Relaxed surfaces of OC53 (F-43m)

Miller indices refer to the conventional cell with roughly a = 10.7 Å. A slab's termination, or an adsorbate's site, needn't be the most stable one. Unless it was free, the lattice is the bulk crystal's, which may come from another functional.

A (111) slab (106 C and 2 O atoms), relaxed in r2SCAN with the first 36 atoms held:
108
Lattice="7.586 0 0 -3.793 6.5697 0 0 0 23.8635" pbc="T T F"
C 3.793 0.727 10.643
C 1.404 0.811 10.584
C 6.182 0.811 10.584
C 0 2.915 10.639
C 2.526 2.921 10.643
C 5.06 2.921 10.643
C 3.793 4.948 10.584
C -1.268 5.112 10.639
C 1.268 5.112 10.639
O 0 0 11.157
C 2.531 0.007 11.152
C 5.055 0.007 11.152
C 1.271 2.188 11.152
C 3.793 2.19 11.16
C 6.315 2.188 11.152
C 0 4.38 11.157
C 2.533 4.375 11.152
C 5.053 4.375 11.152
C 2.525 0.002 12.704
C 5.061 0.002 12.704
C 1.264 2.185 12.704
C 3.793 2.19 12.707
C 6.322 2.185 12.704
C 0 4.38 12.706
C 2.533 4.382 12.704
C 5.053 4.382 12.704
C 0 0 12.877
C 0 1.454 13.228
C 2.529 1.46 13.222
C 5.057 1.46 13.222
C -1.265 3.65 13.222
C 1.265 3.65 13.222
C 3.793 3.65 13.222
C -2.533 5.842 13.228
C 0 5.84 13.222
C 2.533 5.842 13.228
C 0 0 6.634
C -1.265 2.192 6.632
C 1.265 2.192 6.632
C 3.793 2.19 6.613
C -2.527 4.378 6.632
C 0 4.38 6.649
C 2.527 4.378 6.632
C -1.262 6.569 6.632
C 1.262 6.569 6.632
C 0 1.459 6.919
C 2.529 1.46 6.876
C 5.057 1.46 6.876
C -1.266 3.649 6.905
C 1.266 3.649 6.905
C 3.793 3.649 6.876
C -2.529 5.84 6.919
C 0 5.841 6.905
C 2.529 5.84 6.919
C 0 1.462 8.602
C 2.534 1.463 8.592
C 5.052 1.463 8.592
C 3.793 3.644 8.592
C -1.263 3.65 8.599
C 1.263 3.65 8.599
C -2.527 5.839 8.602
C 0 5.838 8.599
C 2.527 5.839 8.602
C 1.27 0.734 9.081
C 3.793 0.728 9.078
C 6.316 0.734 9.081
C 0 2.92 9.083
C 2.527 2.921 9.078
C 5.059 2.921 9.078
C -1.264 5.11 9.083
C 1.264 5.11 9.083
C 3.793 5.103 9.081
C 0 1.455 14.836
C 2.522 1.456 14.803
C 5.064 1.456 14.803
C -1.262 3.651 14.793
C 1.262 3.651 14.793
C 3.793 3.657 14.803
C -2.533 5.842 14.836
C 0 5.837 14.793
C 2.533 5.842 14.836
C 1.269 0.733 15.194
C 6.317 0.733 15.194
C 3.793 5.104 15.194
C 3.793 0.724 15.294
C 0 2.934 15.313
C 2.523 2.923 15.294
C 5.063 2.923 15.294
C -1.252 5.103 15.313
C 1.252 5.103 15.313
C 0 2.794 16.883
C -1.374 5.173 16.883
C 1.374 5.173 16.883
C 3.793 0.736 16.951
C 2.534 2.917 16.951
C 5.052 2.917 16.951
C 2.493 0 17.321
C 5.093 0 17.321
C -1.247 2.159 17.321
C 1.247 2.159 17.321
C 3.793 2.19 17.274
C -2.547 4.41 17.321
C 2.547 4.41 17.321
O 0 4.38 17.414
C 1.248 0.721 17.511
C 6.338 0.721 17.511
C 3.793 5.129 17.511
C 0 0 17.714

A (110) slab (159 C and 3 O atoms), relaxed in r2SCAN:
162
Lattice="7.586 0 0 0 10.7282 0 0 0 25.6634" pbc="T T F"
C 1.266 9.066 6.703
C 3.793 9.072 6.722
C 6.32 9.066 6.703
C 0 9.775 6.681
C 2.528 9.781 6.689
C 5.058 9.781 6.689
C 0 0.45 7.102
C 2.529 0.46 7.092
C 5.057 0.46 7.092
C 1.263 7.685 7.215
C 6.323 7.685 7.215
C 3.793 7.735 7.337
C 1.265 1.08 7.44
C 3.793 1.09 7.425
C 6.321 1.08 7.44
C 0 7.047 7.524
C 2.515 7.153 7.703
C 5.071 7.153 7.703
C 1.269 2.167 8.421
C 3.793 2.186 8.399
C 6.317 2.167 8.421
C 0 5.884 8.439
C 2.529 2.676 8.908
C 5.057 2.676 8.908
C 2.391 6.273 8.915
C 5.195 6.273 8.915
C 0 2.631 8.956
O 3.793 5.288 9.01
C 1.236 5.402 8.986
C 6.35 5.402 8.986
C 3.793 9.059 9.341
C 2.524 9.735 9.341
C 5.062 9.735 9.341
C 1.262 9.057 9.35
C 6.324 9.057 9.35
C 0 9.735 9.363
C 0 3.546 10.191
C 2.525 3.571 10.163
C 5.061 3.571 10.163
C 3.793 4.45 10.218
C 1.248 4.464 10.198
C 6.338 4.464 10.198
C 2.526 0.111 10.303
C 5.06 0.111 10.303
C 2.535 7.072 10.275
C 5.051 7.072 10.275
C 1.265 7.93 10.308
C 3.793 7.939 10.293
C 6.321 7.93 10.308
C 0 0.089 10.363
C 1.254 0.832 10.5
C 6.332 0.832 10.5
C 3.793 0.854 10.462
C 0 7.168 10.457
C 3.793 1.838 11.534
C 2.543 2.727 11.522
C 5.043 2.727 11.522
C 1.264 5.311 11.54
C 3.793 5.316 11.534
C 6.322 5.311 11.54
C 0 6.187 11.543
C 2.53 6.188 11.538
C 5.056 6.188 11.538
C 1.279 1.835 11.566
C 6.307 1.835 11.566
C 0 2.702 11.556
C 1.29 8.871 11.605
C 3.793 8.898 11.601
C 6.296 8.871 11.605
C 0 9.689 11.621
C 2.533 9.806 11.622
C 5.053 9.806 11.622
C 2.538 0.023 12.832
C 5.048 0.023 12.832
C 3.793 0.928 12.832
C 1.484 1.076 12.832
C 6.102 1.076 12.832
C 0 3.577 12.832
C 2.535 3.585 12.832
C 5.051 3.585 12.832
C 1.266 4.451 12.832
C 3.793 4.454 12.832
C 6.32 4.451 12.832
C 0 7.088 12.832
C 2.538 7.076 12.832
C 5.048 7.076 12.832
C 1.283 7.959 12.832
C 3.793 7.979 12.832
C 6.303 7.959 12.832
O 0 10.424 12.832
C 0 9.689 14.042
C 2.533 9.806 14.041
C 5.053 9.806 14.041
C 1.279 1.835 14.097
C 3.793 1.838 14.129
C 6.307 1.835 14.097
C 0 2.702 14.108
C 2.543 2.727 14.141
C 5.043 2.727 14.141
C 1.264 5.311 14.123
C 3.793 5.316 14.129
C 6.322 5.311 14.123
C 0 6.187 14.12
C 2.53 6.188 14.126
C 5.056 6.188 14.126
C 1.29 8.871 14.059
C 3.793 8.898 14.062
C 6.296 8.871 14.059
C 1.254 0.832 15.163
C 6.332 0.832 15.163
C 3.793 0.854 15.202
C 0 7.168 15.206
C 0 0.089 15.3
C 2.526 0.111 15.36
C 5.06 0.111 15.36
C 3.793 4.45 15.445
C 2.535 7.072 15.388
C 5.051 7.072 15.388
C 1.265 7.93 15.356
C 3.793 7.939 15.37
C 6.321 7.93 15.356
C 0 3.546 15.473
C 2.525 3.571 15.5
C 5.061 3.571 15.5
C 1.248 4.464 15.465
C 6.338 4.464 15.465
C 1.262 9.057 16.313
C 3.793 9.059 16.323
C 6.324 9.057 16.313
C 0 9.735 16.301
C 2.524 9.735 16.323
C 5.062 9.735 16.323
C 0 2.631 16.707
O 3.793 5.288 16.653
C 1.236 5.402 16.677
C 6.35 5.402 16.677
C 2.391 6.273 16.748
C 5.195 6.273 16.748
C 2.529 2.676 16.755
C 5.057 2.676 16.755
C 1.269 2.167 17.242
C 6.317 2.167 17.242
C 0 5.884 17.224
C 3.793 2.186 17.265
C 2.515 7.153 17.96
C 5.071 7.153 17.96
C 0 7.047 18.14
C 1.265 1.08 18.224
C 3.793 1.09 18.239
C 6.321 1.08 18.224
C 3.793 7.735 18.327
C 1.263 7.685 18.448
C 6.323 7.685 18.448
C 0 0.45 18.562
C 2.529 0.46 18.572
C 5.057 0.46 18.572
C 3.793 9.072 18.942
C 1.266 9.066 18.961
C 6.32 9.066 18.961
C 0 9.775 18.982
C 2.528 9.781 18.974
C 5.058 9.781 18.974
